Relaxed structures from a DFT study of these cases:
- the reaction IMe → C5H7N2* + H* (by C-H scission; IMe = 1,3-dimethylimidazol-2-ylidene) on bare Mo(110)
- 1,3-dimethylimidazol-2-ylidene adsorbed on bare Mo(110)

They can include metastable forms and reference structures, such as a clean host or a free molecule. Learned potentials proposed many of the starting structures, and made any amorphous part.

A slab (C5H8Mo64N2), relaxed in r2SCAN+rVV10 with the first 32 atoms held:
79
Lattice="10.8912 0 0 -3.6304 10.2683 0 0 0 27.5" pbc="T T F"
Mo 0.908 1.284 6
Mo 3.63 1.284 6
Mo 6.353 1.284 6
Mo 9.076 1.284 6
Mo 0 3.851 6
Mo 2.723 3.851 6
Mo 5.446 3.851 6
Mo 8.168 3.851 6
Mo -0.908 6.418 6
Mo 1.815 6.418 6
Mo 4.538 6.418 6
Mo 7.261 6.418 6
Mo -1.815 8.985 6
Mo 0.908 8.985 6
Mo 3.63 8.985 6
Mo 6.353 8.985 6
Mo 0 0 8.223
Mo 2.723 0 8.223
Mo 5.446 0 8.223
Mo 8.168 0 8.223
Mo -0.908 2.567 8.223
Mo 1.815 2.567 8.223
Mo 4.538 2.567 8.223
Mo 7.261 2.567 8.223
Mo -1.815 5.134 8.223
Mo 0.908 5.134 8.223
Mo 3.63 5.134 8.223
Mo 6.353 5.134 8.223
Mo -2.723 7.701 8.223
Mo 0 7.701 8.223
Mo 2.723 7.701 8.223
Mo 5.446 7.701 8.223
Mo 3.623 1.286 10.437
Mo 0.005 3.863 10.437
Mo 7.256 6.423 10.437
Mo -1.816 8.985 10.44
Mo 3.62 8.976 10.437
Mo 0.896 1.29 10.464
Mo 6.348 1.277 10.45
Mo 9.07 1.287 10.454
Mo 2.725 3.849 10.456
Mo 5.459 3.841 10.46
Mo 8.173 3.858 10.451
Mo -0.912 6.419 10.459
Mo 1.814 6.419 10.463
Mo 4.54 6.416 10.456
Mo 0.905 8.99 10.459
Mo 6.343 8.993 10.465
Mo 2.719 0.007 12.599
Mo 5.407 0.003 12.558
Mo 8.136 0.012 12.645
Mo 1.838 2.571 12.569
Mo 4.526 2.568 12.59
Mo 9.962 2.594 12.645
Mo 0.915 5.141 12.583
Mo 3.614 5.148 12.597
Mo 6.349 5.145 12.59
Mo 9.061 5.171 12.558
Mo 0 7.702 12.589
Mo 2.718 7.694 12.583
Mo 5.451 7.68 12.568
Mo 8.161 7.703 12.6
Mo 7.237 2.584 12.732
Mo -3.539 10.203 12.68
C 9.812 0.763 14.241
N 8.521 0.254 14.704
C 7.64 1.407 14.744
N 9.86 2.151 14.703
C 8.479 2.596 14.744
H 6.759 1.311 15.366
H 8.274 3.458 15.365
H 0.847 2.106 15.583
H 5.56 8.766 15.581
C -0.14 2.512 15.806
C 4.848 9.561 15.805
H -0.082 3.6 15.868
H 3.843 9.143 15.868
H -0.509 2.096 16.749
H 5.119 10.047 16.748

A slab (C5H8Mo64N2), relaxed in r2SCAN+rVV10 with the first 32 atoms held:
79
Lattice="10.8912 0 0 -3.6304 10.2683 0 0 0 27.5" pbc="T T F"
Mo 0.908 1.284 6
Mo 3.63 1.284 6
Mo 6.353 1.284 6
Mo 9.076 1.284 6
Mo 0 3.851 6
Mo 2.723 3.851 6
Mo 5.446 3.851 6
Mo 8.168 3.851 6
Mo -0.908 6.418 6
Mo 1.815 6.418 6
Mo 4.538 6.418 6
Mo 7.261 6.418 6
Mo -1.815 8.985 6
Mo 0.908 8.985 6
Mo 3.63 8.985 6
Mo 6.353 8.985 6
Mo 0 0 8.223
Mo 2.723 0 8.223
Mo 5.446 0 8.223
Mo 8.168 0 8.223
Mo -0.908 2.567 8.223
Mo 1.815 2.567 8.223
Mo 4.538 2.567 8.223
Mo 7.261 2.567 8.223
Mo -1.815 5.134 8.223
Mo 0.908 5.134 8.223
Mo 3.63 5.134 8.223
Mo 6.353 5.134 8.223
Mo -2.723 7.701 8.223
Mo 0 7.701 8.223
Mo 2.723 7.701 8.223
Mo 5.446 7.701 8.223
Mo 3.641 1.263 10.445
Mo -0.004 3.848 10.443
Mo 2.722 3.812 10.437
Mo 8.162 3.856 10.45
Mo -0.903 6.417 10.44
Mo 1.813 6.427 10.437
Mo 4.553 6.429 10.438
Mo 7.268 6.438 10.435
Mo 6.356 9.001 10.446
Mo 0.907 1.277 10.467
Mo 6.339 1.287 10.477
Mo 9.075 1.278 10.45
Mo 5.439 3.849 10.473
Mo -1.807 8.982 10.469
Mo 0.916 8.98 10.46
Mo 3.636 8.983 10.469
Mo 3.537 5.106 12.528
Mo 2.759 0.029 12.598
Mo 5.458 0.006 12.607
Mo 1.81 2.53 12.561
Mo 7.31 2.524 12.583
Mo 9.981 2.559 12.595
Mo -1.794 5.127 12.585
Mo 0.849 5.146 12.559
Mo -2.685 7.708 12.562
Mo 0.038 7.695 12.596
Mo 2.745 7.722 12.64
Mo 4.557 10.246 12.603
Mo 7.24 10.232 12.59
Mo 6.446 5.127 12.663
Mo 5.406 7.609 12.694
Mo 4.575 2.637 12.766
C 4.754 4.282 14.265
N 3.662 5.192 14.617
C 4.165 6.573 14.587
N 5.963 5.007 14.701
C 5.651 6.449 14.655
H 3.663 7.217 15.308
H 6.21 7.024 15.387
H 2.424 3.785 15.509
H 1.807 5.456 15.54
H 6.894 3.43 15.681
C 2.697 4.83 15.651
C 6.712 4.492 15.846
H 7.669 5.012 15.904
H 3.132 4.972 16.646
H 6.144 4.634 16.771

A slab (C5H8Mo64N2), relaxed in r2SCAN+rVV10 with the first 32 atoms held:
79
Lattice="10.8912 0 0 -3.6304 10.2683 0 0 0 27.5" pbc="T T F"
Mo 0.908 1.284 6
Mo 3.63 1.284 6
Mo 6.353 1.284 6
Mo 9.076 1.284 6
Mo 0 3.851 6
Mo 2.723 3.851 6
Mo 5.446 3.851 6
Mo 8.168 3.851 6
Mo -0.908 6.418 6
Mo 1.815 6.418 6
Mo 4.538 6.418 6
Mo 7.261 6.418 6
Mo -1.815 8.985 6
Mo 0.908 8.985 6
Mo 3.63 8.985 6
Mo 6.353 8.985 6
Mo 0 0 8.223
Mo 2.723 0 8.223
Mo 5.446 0 8.223
Mo 8.168 0 8.223
Mo -0.908 2.567 8.223
Mo 1.815 2.567 8.223
Mo 4.538 2.567 8.223
Mo 7.261 2.567 8.223
Mo -1.815 5.134 8.223
Mo 0.908 5.134 8.223
Mo 3.63 5.134 8.223
Mo 6.353 5.134 8.223
Mo -2.723 7.701 8.223
Mo 0 7.701 8.223
Mo 2.723 7.701 8.223
Mo 5.446 7.701 8.223
Mo 3.641 1.263 10.445
Mo -0.004 3.848 10.443
Mo 2.722 3.811 10.437
Mo 8.162 3.856 10.45
Mo -0.903 6.417 10.44
Mo 1.813 6.427 10.436
Mo 4.553 6.43 10.438
Mo 7.268 6.439 10.435
Mo 6.356 9.001 10.446
Mo 0.907 1.278 10.467
Mo 6.339 1.287 10.477
Mo 9.075 1.278 10.45
Mo 5.44 3.849 10.473
Mo -1.807 8.982 10.469
Mo 0.915 8.98 10.459
Mo 3.636 8.983 10.469
Mo 3.537 5.107 12.527
Mo 2.76 0.03 12.598
Mo 5.458 0.006 12.607
Mo 1.809 2.53 12.562
Mo 7.31 2.525 12.583
Mo 9.981 2.56 12.595
Mo -1.793 5.126 12.585
Mo 0.85 5.146 12.559
Mo -2.684 7.708 12.562
Mo 0.038 7.695 12.596
Mo 2.745 7.722 12.639
Mo 4.557 10.247 12.603
Mo 7.24 10.232 12.59
Mo 6.446 5.126 12.661
Mo 5.406 7.608 12.695
Mo 4.576 2.638 12.768
C 4.754 4.286 14.266
N 3.663 5.201 14.616
C 4.17 6.581 14.589
N 5.964 5.009 14.701
C 5.655 6.452 14.657
H 3.671 7.225 15.312
H 6.216 7.025 15.389
H 2.423 3.796 15.511
H 1.809 5.469 15.54
H 6.893 3.429 15.678
C 2.699 4.841 15.651
C 6.714 4.491 15.844
H 7.671 5.01 15.902
H 3.134 4.984 16.646
H 6.146 4.634 16.77

A slab (C5H8Mo64N2), relaxed in r2SCAN+rVV10 with the first 32 atoms held:
79
Lattice="10.8912 0 0 -3.6304 10.2683 0 0 0 27.5" pbc="T T F"
Mo 0.908 1.284 6
Mo 3.63 1.284 6
Mo 6.353 1.284 6
Mo 9.076 1.284 6
Mo 0 3.851 6
Mo 2.723 3.851 6
Mo 5.446 3.851 6
Mo 8.168 3.851 6
Mo -0.908 6.418 6
Mo 1.815 6.418 6
Mo 4.538 6.418 6
Mo 7.261 6.418 6
Mo -1.815 8.985 6
Mo 0.908 8.985 6
Mo 3.63 8.985 6
Mo 6.353 8.985 6
Mo 0 0 8.223
Mo 2.723 0 8.223
Mo 5.446 0 8.223
Mo 8.168 0 8.223
Mo -0.908 2.567 8.223
Mo 1.815 2.567 8.223
Mo 4.538 2.567 8.223
Mo 7.261 2.567 8.223
Mo -1.815 5.134 8.223
Mo 0.908 5.134 8.223
Mo 3.63 5.134 8.223
Mo 6.353 5.134 8.223
Mo -2.723 7.701 8.223
Mo 0 7.701 8.223
Mo 2.723 7.701 8.223
Mo 5.446 7.701 8.223
Mo 9.083 1.279 10.433
Mo -0.001 3.848 10.444
Mo 1.805 6.426 10.429
Mo 7.27 6.432 10.425
Mo 3.634 8.981 10.44
Mo 0.901 1.285 10.457
Mo 3.628 1.288 10.462
Mo 6.331 1.295 10.471
Mo 2.739 3.834 10.468
Mo 5.46 3.849 10.475
Mo 8.168 3.855 10.46
Mo -0.914 6.42 10.453
Mo 4.546 6.417 10.454
Mo -1.811 8.991 10.461
Mo 0.909 8.98 10.455
Mo 6.357 8.977 10.452
Mo -0.891 2.563 12.6
Mo 1.77 2.559 12.604
Mo 0.899 5.131 12.576
Mo 9.055 5.133 12.577
Mo 3.548 5.179 12.58
Mo 6.373 5.152 12.646
Mo -0.008 7.691 12.589
Mo 2.723 7.702 12.58
Mo 5.454 7.684 12.574
Mo 8.168 7.695 12.585
Mo 1.82 10.23 12.561
Mo -0.922 10.254 12.569
Mo 4.543 10.263 12.58
Mo 7.25 10.257 12.594
Mo 7.355 2.481 12.657
Mo 4.467 2.539 12.862
C 6.168 2.99 14.323
C 4.357 4.267 14.526
N 5.815 4.383 14.667
H 3.748 5.142 14.837
N 5.128 2.176 14.917
C 3.951 2.943 14.979
H 6.173 0.405 15.231
H 3.124 2.67 15.62
H 4.439 0.348 15.652
C 5.343 0.957 15.683
H 7.408 4.816 15.939
C 6.32 4.878 15.953
H 6.021 5.921 16.069
H 5.601 1.21 16.715
H 5.921 4.279 16.779

A slab (C5H8Mo64N2), relaxed in r2SCAN+rVV10 with the first 32 atoms held:
79
Lattice="10.8912 0 0 -3.6304 10.2683 0 0 0 27.5" pbc="T T F"
Mo 0.908 1.284 6
Mo 3.63 1.284 6
Mo 6.353 1.284 6
Mo 9.076 1.284 6
Mo 0 3.851 6
Mo 2.723 3.851 6
Mo 5.446 3.851 6
Mo 8.168 3.851 6
Mo -0.908 6.418 6
Mo 1.815 6.418 6
Mo 4.538 6.418 6
Mo 7.261 6.418 6
Mo -1.815 8.985 6
Mo 0.908 8.985 6
Mo 3.63 8.985 6
Mo 6.353 8.985 6
Mo 0 0 8.223
Mo 2.723 0 8.223
Mo 5.446 0 8.223
Mo 8.168 0 8.223
Mo -0.908 2.567 8.223
Mo 1.815 2.567 8.223
Mo 4.538 2.567 8.223
Mo 7.261 2.567 8.223
Mo -1.815 5.134 8.223
Mo 0.908 5.134 8.223
Mo 3.63 5.134 8.223
Mo 6.353 5.134 8.223
Mo -2.723 7.701 8.223
Mo 0 7.701 8.223
Mo 2.723 7.701 8.223
Mo 5.446 7.701 8.223
Mo 3.616 1.266 10.428
Mo 6.346 1.276 10.444
Mo 0 3.848 10.436
Mo 1.814 6.417 10.439
Mo 7.277 6.434 10.442
Mo 3.634 8.977 10.435
Mo 0.901 1.29 10.453
Mo 9.069 1.296 10.451
Mo 2.732 3.845 10.463
Mo 5.459 3.854 10.46
Mo 8.168 3.854 10.462
Mo -0.908 6.415 10.453
Mo 4.545 6.413 10.46
Mo -1.807 8.984 10.477
Mo 0.918 8.977 10.454
Mo 6.356 8.985 10.461
Mo 8.149 0.031 12.576
Mo 10.878 0.008 12.615
Mo 4.565 2.515 12.611
Mo -0.88 2.564 12.595
Mo 1.789 2.593 12.603
Mo -1.803 5.134 12.568
Mo 0.919 5.131 12.586
Mo 6.365 5.113 12.642
Mo -2.695 7.693 12.608
Mo 0.009 7.71 12.594
Mo 2.736 7.714 12.608
Mo 5.447 7.719 12.597
Mo -0.888 10.242 12.586
Mo 1.867 10.215 12.576
Mo 7.303 2.549 12.733
Mo 3.544 5.209 12.667
H 6.909 8.597 13.72
C 4.595 4.237 14.24
C 3.159 2.163 14.482
C 5.672 2.238 14.743
N 4.403 2.882 14.706
N 5.939 4.568 14.705
H 2.328 2.799 14.849
C 6.685 3.292 14.77
H 3.196 1.223 15.036
H 5.747 1.306 15.29
H 7.473 3.276 15.515
H 5.405 6.315 15.705
C 6.021 5.434 15.886
H 7.059 5.741 16.019
H 5.663 4.903 16.774
